Relaxed surfaces of Bi2Mn2O7 (Fd-3m)

Miller indices refer to the conventional cell with roughly a = 10.1 Å. A slab's termination, or an adsorbate's site, needn't be the most stable one. Unless it was free, the lattice is the bulk crystal's, which may come from another functional.

A (221) slab (32 Bi, 32 Mn and 112 O atoms), relaxed in r2SCAN with the first 70 atoms held:
176
Lattice="7.1566 0 0 0 21.4788 0 0 0 27.9858" pbc="T T F"
Mn 3.572 7.163 11.463
Bi 7.14 7.163 11.463
Bi 0.016 17.902 11.463
Mn 3.584 17.902 11.463
O 2.162 19.22 11.533
O 4.968 19.228 11.508
O 0 2.471 11.702
O 3.578 2.986 11.884
O 3.578 14.241 12.067
O 4.995 8.232 12.236
Bi 1.789 4.174 12.321
Bi 5.367 4.185 12.291
O 2.189 8.223 12.261
Mn 1.789 14.917 12.311
Mn 5.367 14.921 12.301
O 1.416 0.128 12.376
O 5.767 0.136 12.351
O 0 15.597 12.545
O 0 5.373 12.728
O 3.578 5.889 12.91
Bi 3.562 1.197 13.149
Mn 7.151 1.197 13.149
O 1.39 10.61 13.104
O 5.74 10.618 13.079
Mn 0.006 11.936 13.149
Bi 3.594 11.936 13.149
O 1.39 13.263 13.194
O 5.74 13.254 13.22
O 3.578 17.983 13.389
O 0 18.499 13.571
O 0 8.275 13.753
O 1.416 2.266 13.923
O 5.767 2.257 13.948
Mn 1.789 8.955 13.987
Mn 5.367 8.951 13.998
O 2.189 15.649 14.038
Bi 1.789 19.698 13.978
Bi 5.367 19.687 14.008
O 4.995 15.641 14.063
O 3.578 9.631 14.232
O 3.578 20.886 14.415
O 0 21.402 14.597
O 4.968 4.644 14.791
O 2.162 4.653 14.766
Bi 0.016 5.97 14.836
Mn 3.584 5.97 14.836
Mn 3.572 16.71 14.836
Bi 7.14 16.71 14.836
O 2.162 7.288 14.907
O 4.968 7.297 14.881
O 0 12.018 15.076
O 3.578 12.533 15.258
O 3.578 2.31 15.44
O 2.189 17.77 15.635
O 4.995 17.779 15.61
Mn 1.789 2.985 15.685
Mn 5.367 2.989 15.674
O 1.416 9.675 15.75
O 5.767 9.684 15.725
Bi 1.789 13.721 15.695
Bi 5.367 13.732 15.665
O 0 3.665 15.919
O 0 14.92 16.102
O 3.578 15.436 16.284
Mn 0.006 0.004 16.523
Bi 3.594 0.004 16.523
Bi 3.562 10.744 16.523
Mn 7.151 10.744 16.523
O 1.39 20.157 16.478
O 5.74 20.166 16.453
O 2.411 18.235 7.227
O 3.814 12.125 7.343
Bi 1.469 0.783 7.518
O 3.322 1.594 7.498
O 5.044 18.269 7.492
O 4.921 9.415 7.689
Mn 5.048 11.153 7.683
Bi 0.074 7.707 7.764
O 0.229 2.447 7.983
O 2.248 6.832 8.085
O 5.032 6.87 8.071
O 2.292 9.373 8.061
Bi 6.753 19.438 8.123
Mn 3.579 8.134 8.238
Mn 3.615 19.052 8.307
O 7.03 14.304 8.416
O 3.663 15.051 8.37
Bi 1.957 16.514 8.369
O 3.62 4.716 8.9
O 0.043 5.846 8.921
O 2.236 20.259 8.916
O 5.956 11.78 9.015
Bi 5.556 15.837 9.019
O 4.929 20.218 9.005
Mn 1.926 5.314 9.135
Mn 5.305 5.368 9.091
O 1.441 12.135 9.106
O 0.166 17.679 9.135
Bi 3.864 2.169 9.5
O 7.154 8.625 9.597
O 3.419 17.764 9.551
O 1.4 1.035 9.716
Bi 3.26 13.315 9.674
O 5.804 1.088 9.763
Mn 0.058 2.413 9.777
O 5.773 3.705 9.804
Mn 0.037 13.177 9.806
O 1.419 3.757 9.944
O 3.644 8.362 9.997
Bi 1.818 10.155 10.051
O 7.144 20.22 10.35
O 1.406 14.215 10.569
O 5.763 14.214 10.591
Mn 1.822 20.876 10.612
O 2.145 6.126 10.711
O 5.065 6.1 10.72
Mn 5.379 20.932 10.67
Bi 5.569 10.23 10.814
O 3.588 0.114 10.891
O 3.674 11.199 10.866
O 7.086 11.863 11.29
O 4.974 16.565 11.387
O 2.154 16.608 11.455
O 5.732 1.297 16.528
O 1.395 1.341 16.599
O 3.508 6.043 16.696
O 0.096 6.707 17.121
O 0.01 17.792 17.094
Bi 1.991 7.676 17.172
O 1.487 11.807 17.266
O 5.724 11.78 17.275
Mn 1.8 18.453 17.315
O 2.184 3.692 17.394
O 4.984 3.69 17.417
Mn 5.401 18.509 17.373
O 3.566 19.165 17.636
Bi 5.396 7.75 17.937
O 0.065 9.545 17.989
O 4.998 14.149 18.043
Mn 3.615 4.729 18.18
O 2.194 14.202 18.182
Mn 3.636 15.494 18.209
O 2.226 16.819 18.223
Bi 6.838 4.59 18.311
O 4.979 16.872 18.27
O 6.993 0.144 18.436
O 3.576 9.281 18.389
Bi 0.285 15.738 18.485
O 3.75 0.227 18.852
O 5.019 5.769 18.881
Mn 1.727 12.539 18.895
Mn 5.504 12.592 18.85
Bi 1.978 2.068 18.965
O 2.377 6.126 18.971
O 1.351 19.168 18.98
O 3.621 12.061 19.064
O 0.042 13.19 19.086
O 5.815 19.126 19.07
Bi 5.534 1.392 19.629
O 0.085 2.853 19.613
O 3.45 3.602 19.57
Mn 0 9.773 19.748
Mn 0.038 20.333 19.678
O 5.872 8.533 19.926
O 1.454 11.037 19.915
O 5.826 11.075 19.901
Bi 3.176 19.947 19.861
O 3.807 15.46 20.003
Bi 3.651 10.199 20.222
Mn 1.469 6.753 20.303
O 1.343 8.491 20.298
O 6.901 16.314 20.488
Bi 5.048 17.124 20.468
O 1.468 21.12 20.488
O 0.236 5.78 20.642
O 5.993 21.146 20.764

A (210) slab (24 Bi, 24 Mn and 84 O atoms, net moment 2 μB), relaxed in r2SCAN with the first 48 atoms held:
132
Lattice="10.121 0 0 5.0605 11.3198 0 0 0 27.7955" pbc="T T F"
O 3.795 4.61 11.512
O 6.326 10.76 11.757
O 9.383 10.76 11.757
O 13.389 10.76 11.757
O 8.856 5.589 12.001
Mn 2.526 3.404 12.319
Bi 7.602 3.397 12.333
O 11.386 4.847 12.262
Bi 5.049 9.067 12.312
Mn 10.125 9.06 12.326
O 3.795 1.94 12.417
O 6.326 1.215 12.644
O 3.795 7.364 12.888
O 6.891 7.364 12.888
O 10.821 7.364 12.888
O 1.265 2.193 13.133
Bi 2.542 0.011 13.444
O 8.856 1.468 13.36
Mn 7.587 0.004 13.458
Bi 5.049 5.661 13.464
Mn 10.125 5.668 13.45
O 11.386 9.881 13.515
O 8.856 9.139 13.775
O 3.268 3.968 14.02
O 6.326 3.968 14.02
O 9.383 3.968 14.02
O 13.916 10.118 14.265
O 6.326 9.376 14.525
Bi 5.049 2.276 14.576
Mn 10.125 2.269 14.59
Mn 7.587 7.932 14.582
Bi 12.663 7.926 14.596
O 8.856 6.469 14.68
O 11.386 5.744 14.907
O 0.7 0.573 15.152
O 3.795 0.573 15.152
O 6.891 0.573 15.152
O 6.326 6.722 15.396
O 3.795 5.997 15.623
Mn 2.526 4.533 15.721
Bi 7.602 4.54 15.707
Mn 5.065 10.197 15.714
Bi 10.11 10.19 15.728
O 11.386 3.09 15.778
O 8.856 2.348 16.039
O 4.323 8.497 16.283
O 8.329 8.497 16.283
O 11.386 8.497 16.283
O 9.983 0.346 6.772
O 6.562 1.641 7.27
O 3.381 1.659 7.476
O 8.817 4.595 7.748
Bi 3.326 5.601 7.703
O 3.863 7.686 7.666
Bi 8.477 2.413 7.818
O 6.321 6.974 7.913
Bi 5.078 0.678 8.234
O 11.4 3.317 8.178
O 9.319 10.089 8.214
Mn 5.239 11.107 8.22
Mn 7.381 5.677 8.306
O 5.84 9.525 8.416
O 12.109 9.801 8.391
Bi 10.63 8.403 8.715
O 6.35 4.383 8.776
O 11.785 6.217 8.866
Mn 5.058 7.859 8.949
Mn 2.578 2.346 8.981
O 3.785 3.777 9.015
O 1.317 0.732 9.159
O 8.963 0.057 9.304
Bi 10.256 4.549 9.569
O 4.395 6.165 9.593
O 8.354 6.302 9.598
O 3.854 1.188 9.898
O 8.822 2.785 9.911
O 6.291 0.342 10.038
Bi 7.702 9.931 10.082
Mn 12.684 10.206 10.08
Mn 5.116 4.435 10.181
O 13.927 8.733 10.218
O 6.375 8.019 10.474
O 1.789 2.84 10.686
O 11.339 8.98 10.75
O 5.737 2.864 10.866
Bi 12.641 6.614 11.128
O 8.865 8.276 11.148
Bi 10.117 1.271 11.188
Mn 5.084 1.172 11.295
Mn 7.629 6.791 11.28
O 6.361 5.319 11.359
O 3.79 3.321 16.448
Mn 7.653 1.127 16.795
O 6.373 2.645 16.769
Mn 5.046 6.845 16.803
Bi 9.96 6.827 16.759
Bi 2.471 1.313 16.851
O 13.989 11.002 16.928
O 6.318 10.32 17.164
O 11.888 5.179 17.329
O 5.813 5.135 17.405
O 11.406 11.27 17.57
O 8.674 5.085 17.723
O 8.865 10.49 17.835
Mn 5.017 3.483 17.889
O 6.272 7.651 17.973
Mn 7.614 9.081 17.965
Bi 12.51 9.187 18.235
O 4.322 1.792 18.436
O 3.935 6.874 18.367
O 8.477 1.522 18.51
Bi 10.232 3.515 18.561
O 8.703 7.803 18.733
Mn 12.622 5.635 18.871
Bi 5.186 11.162 18.918
O 3.684 4.229 18.996
Mn 5.086 0.041 19.106
O 11.634 7.217 19.117
O 1.553 1.781 19.202
Bi 7.309 5.358 19.266
O 6.082 3.59 19.416
O 6.753 9.513 19.583
O 10.88 9.775 19.652
Mn 7.392 2.255 19.786
O 14.118 9.491 19.847
O 11.426 4.738 19.857
Bi 5.321 7.905 19.908
Mn 10.096 8.075 19.969
O 6.25 0.984 20.143
O 8.608 3.715 20.071
Bi 3.305 2.226 20.32
O 3.809 0.183 20.368

A (310) slab (32 Bi, 32 Mn and 112 O atoms, net moment 4 μB), relaxed in r2SCAN with the first 56 atoms held:
176
Lattice="10.1257 0 0 0 16.0027 0 0 0 27.2518" pbc="T T F"
O 3.797 6.568 11.525
O 6.329 14.581 11.49
O 8.86 13.866 11.847
O 1.266 5.901 11.859
Mn 2.531 2.403 12.031
Bi 7.594 2.393 12.011
Bi 2.531 10.409 12.04
Mn 7.594 10.399 12.02
O 6.329 6.901 12.192
O 3.797 14.938 12.204
O 8.86 6.234 12.526
O 1.266 14.224 12.562
O 1.813 0.8 12.826
O 5.782 0.8 12.826
O 8.86 0.8 12.826
Mn 0 4.796 12.828
Bi 5.063 4.815 12.819
O 1.266 8.801 12.826
O 4.344 8.801 12.826
O 8.313 8.801 12.826
Mn 0 12.807 12.823
Bi 5.063 12.788 12.833
O 1.266 3.379 13.09
O 8.86 11.369 13.126
O 3.797 2.664 13.447
O 6.329 10.702 13.459
Bi 2.531 7.194 13.611
Mn 7.594 7.204 13.631
Mn 2.531 15.2 13.621
Bi 7.594 15.21 13.64
O 8.86 3.737 13.805
O 1.266 11.702 13.793
O 3.797 11.035 14.126
O 6.329 3.022 14.162
Bi 0 1.586 14.433
Mn 5.063 1.605 14.423
O 0.719 5.601 14.426
O 3.797 5.601 14.426
O 6.876 5.601 14.426
Bi 0 9.616 14.419
Mn 5.063 9.596 14.429
O 3.25 13.602 14.426
O 6.329 13.602 14.426
O 9.407 13.602 14.426
O 3.797 0.167 14.726
O 6.329 8.18 14.69
O 8.86 7.465 15.047
O 1.266 15.502 15.059
Bi 2.531 4.008 15.241
Mn 7.594 3.998 15.221
Mn 2.531 12.005 15.231
Bi 7.594 11.995 15.212
O 6.329 0.5 15.393
O 3.797 8.537 15.405
O 8.86 15.836 15.726
O 1.266 7.823 15.762
Bi 1.645 1.246 7.297
O 8.778 0.64 7.497
O 1.473 8.309 7.478
Bi 7.992 11.965 7.451
O 6.074 5.509 7.635
O 4.016 7.613 7.733
O 6.555 10.549 7.717
Mn 7.237 4.078 7.904
Bi 0.708 6.39 7.921
Bi 9.513 14.765 7.923
O 6.334 15.759 7.924
O 3.492 1.648 8.005
O 3.178 10.256 8.017
O 6.827 2.387 8.075
O 0.561 2.763 8.058
O 9.277 10.443 8.119
O 3.947 13.185 8.322
Mn 4.83 6.406 8.462
Mn 5.286 14.49 8.496
O 1.109 15.678 8.742
Mn 7.539 0.843 8.837
O 8.75 4.324 8.772
Mn 2.564 8.811 8.784
O 1.142 12.31 8.758
O 9.26 7.291 9
Bi 7.66 9.029 8.967
O 6.481 13.271 8.967
O 3.753 5.259 9.068
Bi 4.707 11.161 9.132
O 8.81 12.602 9.414
Bi 4.62 2.636 9.478
O 1.167 4.726 9.538
O 8.346 15.209 9.648
Mn 10.114 3.277 9.685
O 1.873 7.116 9.666
O 5.758 7.128 9.719
Mn 0.049 11.249 9.668
O 4.377 15.199 9.761
O 1.264 9.708 9.919
O 8.851 1.783 10.013
Bi 2.43 13.61 9.965
O 6.24 1.125 10.284
O 3.83 9.068 10.293
Mn 2.498 5.53 10.529
Bi 7.744 5.713 10.632
O 8.818 10.059 10.584
Mn 7.609 13.551 10.552
O 1.19 2.173 10.674
O 6.38 9.382 10.945
O 3.651 12.127 10.924
O 3.771 1.388 11.038
O 6.383 4.136 10.951
Bi 0.104 8.013 10.99
Bi 0.247 0.21 11.088
O 3.22 3.958 11.254
O 9.336 4.048 11.293
Mn 5.05 8.05 11.274
O 0.694 11.928 11.282
O 6.918 12.035 11.318
Mn 5.034 15.987 11.332
Mn 10.097 6.417 15.92
O 1.855 10.369 15.934
O 4.273 2.353 15.958
O 8.283 2.443 15.998
O 5.757 10.476 15.969
Mn 10.113 14.354 15.978
O 8.834 5.013 16.214
Bi 5.31 6.191 16.164
O 1.321 2.265 16.301
O 8.714 10.277 16.328
O 1.317 13.022 16.307
Bi 5.167 14.391 16.262
Bi 2.681 0.688 16.62
O 6.253 4.228 16.578
Mn 7.561 0.871 16.723
Mn 2.546 8.853 16.7
O 3.755 12.344 16.667
O 1.178 5.276 16.968
O 8.893 13.336 16.959
O 3.788 4.618 17.239
Bi 7.492 8.794 17.287
O 6.327 12.695 17.333
O 9.44 7.205 17.491
O 0.695 15.276 17.532
Mn 5.051 3.124 17.567
O 3.283 7.195 17.604
Mn 5.112 11.155 17.584
O 6.936 15.288 17.586
O 6.23 1.675 17.714
Bi 9.683 3.765 17.774
O 3.747 9.802 17.838
Bi 9.77 11.242 18.12
O 8.815 1.142 18.183
O 1.418 9.133 18.285
Bi 2.597 13.375 18.285
O 4.197 15.113 18.251
Mn 2.476 5.558 18.415
O 3.687 2.077 18.48
O 6.172 6.726 18.509
O 6.205 10.094 18.494
Mn 7.627 13.593 18.468
Mn 0.224 7.914 18.756
Mn 9.893 15.997 18.79
O 9.01 9.218 18.93
O 4.214 11.961 19.133
O 5.624 3.638 19.194
O 1.764 4.014 19.177
O 8.555 4.753 19.247
O 8.241 12.148 19.235
Bi 5.771 0.011 19.331
Mn 2.174 2.323 19.347
O 1.271 6.645 19.328
Bi 4.45 7.639 19.328
O 1.492 11.855 19.534
O 9.079 14.79 19.519
O 1.011 0.892 19.617
O 3.716 5.761 19.755
Bi 2.929 10.439 19.801
O 6.536 14.095 19.773
Bi 6.708 5.155 19.955
